Relaxed structures: Pmn21 Ag3PSe4(010) on Fd-3m Ge(111)

1 cell of Ag3PSe4(010) on 4 of Ge(111), with [001] along [1-21]; the film is strained by +1.7% and +0.4% in the plane and −1.1% along its normal. The learned potential PET-MAD placed the film on the substrate, for up to three pairs of terminations. DFT then relaxed up to 6 Å on each side of the interface, with the rest of the substrate held and the rest of the film rigid, and the same atoms of each slab alone.

The interface (24 Ag, 56 Ge, 4 H, 8 P and 32 Se atoms), relaxed in r2SCAN+rVV10:
124
Lattice="0 6.9296 0 -8.0016 0 0 0 0 64" pbc="T T F"
H -5.991 1.156 6.795
H -1.99 1.156 6.795
H -7.991 4.621 6.795
H -3.99 4.621 6.795
Ge -5.992 1.157 8.336
Ge -1.992 1.157 8.336
Ge -7.993 4.622 8.336
Ge -3.992 4.622 8.336
Ge -7.994 2.312 9.116
Ge -3.993 2.312 9.116
Ge -5.993 5.776 9.116
Ge -1.992 5.776 9.116
Ge -7.994 2.311 11.561
Ge -3.993 2.311 11.561
Ge -5.994 5.775 11.561
Ge -1.993 5.775 11.561
Ge -7.995 0.001 12.383
Ge -3.994 0.001 12.383
Ge -5.994 3.465 12.383
Ge -1.994 3.465 12.383
Ge -4.001 0 14.832
Ge 0 0 14.832
Ge -6.001 3.465 14.832
Ge -2 3.465 14.832
Ge -6.001 1.155 15.649
Ge -2 1.155 15.649
Ge -4.001 4.62 15.649
Ge 0 4.62 15.649
Ge -6.001 1.155 18.099
Ge -2 1.155 18.099
Ge -4.001 4.62 18.099
Ge 0 4.62 18.099
Ge -4.001 2.31 18.915
Ge 0 2.31 18.915
Ge -6.001 5.775 18.915
Ge -2 5.775 18.915
Ge -4.001 2.31 21.365
Ge 0 2.31 21.365
Ge -6.001 5.775 21.365
Ge -2 5.775 21.365
Ge -4.001 0 22.182
Ge 0 0 22.182
Ge -6.001 3.465 22.182
Ge -2 3.465 22.182
Ge -6.009 3.491 24.631
Ge -1.997 3.491 24.627
Ge -4.003 6.926 24.643
Ge -7.996 6.919 24.652
Ge -5.999 1.186 25.421
Ge -1.998 1.182 25.398
Ge -3.999 4.61 25.475
Ge -0.008 4.606 25.518
Ge -2.031 1.171 27.848
Ge -6.002 1.131 27.864
Ge -4.053 4.485 27.94
Ge -0.028 4.484 28.007
Ge -6.03 5.737 28.647
Ge -2.057 5.759 28.57
Ge -0.015 2.148 28.828
Ge -4.017 2.196 28.843
Se -1.968 6.475 30.899
Se -5.797 6.056 30.952
Ag -7.642 1.047 31.192
Ag -3.723 1.658 31.36
Se -1.47 3.164 32.01
P -2.904 4.938 32.369
Se -5.873 2.423 32.718
Ag -7.302 4.781 32.685
Ag -2.044 1.746 34.128
Se -1.913 5.984 34.134
P -5.927 1.41 34.705
Se -5.882 6.111 34.675
Ag -3.728 4.66 35.484
Ag -0.097 4.655 35.469
Se -7.744 2.092 35.797
Se -4.12 2.116 35.814
Se -3.74 5.562 38.013
Se -0.115 5.572 37.987
Ag -7.734 1.185 38.324
Ag -4.107 1.199 38.329
Se -1.914 2.639 39.041
P -1.921 4.866 39.114
Ag -5.957 5.096 39.43
Se -5.929 2.36 39.771
Se -1.919 5.823 41.123
Ag -1.96 1.634 41.469
P -5.925 1.405 41.779
Se -5.91 6.108 41.855
Ag -3.728 4.66 42.573
Ag -0.097 4.655 42.558
Se -7.744 2.092 42.886
Se -4.12 2.116 42.903
Se -3.74 5.562 45.102
Se -0.115 5.572 45.076
Ag -7.734 1.185 45.412
Ag -4.107 1.199 45.417
Se -1.914 2.639 46.13
P -1.921 4.866 46.203
Ag -5.957 5.096 46.518
Se -5.929 2.36 46.859
Se -1.919 5.823 48.211
Ag -1.96 1.634 48.558
P -5.925 1.405 48.867
Se -5.91 6.108 48.944
Ag -0.097 4.655 49.647
Ag -3.728 4.66 49.661
Se -7.744 2.092 49.974
Se -4.12 2.116 49.992
Se -3.74 5.562 52.191
Se -0.115 5.572 52.164
Ag -7.734 1.185 52.501
Ag -4.107 1.199 52.506
Se -1.919 2.638 53.176
P -1.92 4.872 53.254
Ag -5.938 5.045 53.776
Se -5.929 2.281 54.012
Se -1.925 5.839 55.248
Ag -1.919 1.837 55.688
P -5.926 1.349 56.066
Ag -3.84 4.319 56.066
Ag -0.011 4.322 56.082
Se -5.927 6.047 56.236
Se -4.136 2.05 57.189
Se -7.714 2.05 57.194

The strained slab of Pmn21 Ag3PSe4(010) alone (24 Ag, 8 P and 32 Se atoms), relaxed in r2SCAN+rVV10:
64
Lattice="0 6.9296 0 -8.0016 0 0 0 0 40.32" pbc="T T F"
Se -3.728 5.521 6.983
Se -0.135 5.521 6.985
Se -1.937 2.594 7.943
Ag -7.872 0.878 8.083
Ag -4.006 0.875 8.079
P -1.932 4.838 8.107
Ag -5.932 5.306 8.451
Se -5.935 2.398 8.898
Se -1.929 5.764 10.157
Ag -1.951 1.587 10.402
P -5.934 1.418 10.886
Se -5.923 6.106 10.973
Ag -0.106 4.659 11.639
Ag -3.738 4.663 11.653
Se -7.753 2.096 11.966
Se -4.129 2.12 11.983
Se -3.75 5.566 14.183
Se -0.124 5.576 14.156
Ag -7.744 1.189 14.493
Ag -4.117 1.203 14.498
Se -1.923 2.643 15.21
P -1.93 4.869 15.283
Ag -5.967 5.099 15.599
Se -5.938 2.364 15.94
Se -1.929 5.827 17.292
Ag -1.969 1.638 17.638
P -5.934 1.408 17.948
Se -5.92 6.112 18.024
Ag -3.738 4.663 18.742
Ag -0.106 4.659 18.727
Se -7.753 2.096 19.055
Se -4.129 2.12 19.072
Se -0.124 5.576 21.245
Se -3.75 5.566 21.271
Ag -7.744 1.189 21.581
Ag -4.117 1.203 21.587
Se -1.923 2.643 22.299
P -1.93 4.869 22.372
Ag -5.967 5.099 22.688
Se -5.938 2.364 23.029
Se -1.929 5.827 24.38
Ag -1.969 1.638 24.727
P -5.934 1.408 25.037
Se -5.92 6.112 25.113
Ag -3.738 4.663 25.83
Ag -0.106 4.659 25.816
Se -7.753 2.096 26.143
Se -4.129 2.12 26.161
Se -0.124 5.576 28.333
Se -3.75 5.566 28.36
Ag -7.744 1.189 28.67
Ag -4.117 1.203 28.675
Se -1.928 2.642 29.345
P -1.93 4.876 29.423
Ag -5.948 5.049 29.945
Se -5.938 2.285 30.181
Se -1.934 5.843 31.417
Ag -1.929 1.841 31.857
P -5.936 1.352 32.235
Ag -3.849 4.322 32.235
Ag -0.02 4.325 32.251
Se -5.936 6.051 32.405
Se -7.723 2.054 33.363
Se -4.146 2.053 33.358
